Relaxed crystal structures

Ac5GeTe4 (I4/m), relaxed in PBEsol:
{"group": "I4/m", "cell": {"a": 10.416, "c": 6.574}, "sites": [["Ac", "2a", 0, 0, 0], ["Ac", "8h", 0.2169, 0.4026, 0], ["Ge", "2b", 0, 0, 0.5], ["Te", "8h", 0.0939, 0.696, 0]]}

La4GeTe3 (Pm-3m), relaxed in r2SCAN+rVV10:
{"group": "Pm-3m", "cell": {"a": 6.416}, "sites": [["Ge", "1a", 0, 0, 0], ["Te", "3c", 0, 0.5, 0.5], ["La", "1b", 0.5, 0.5, 0.5], ["La", "3d", 0.5, 0, 0]]}

Sc5GeTe4 (C2/m), relaxed in r2SCAN+rVV10:
{"group": "C2/m", "cell": {"a": 13.701, "b": 4.062, "c": 10.087, "beta": 119.71}, "sites": [["Ge", "2a", 0, 0, 0], ["Te", "4i", 0.1955, 0, 0.8047], ["Te", "4i", 0.3926, 0, 0.5911], ["Sc", "2c", 0, 0, 0.5], ["Sc", "4i", 0.1826, 0, 0.2703], ["Sc", "4i", 0.4156, 0, 0.0881]]}
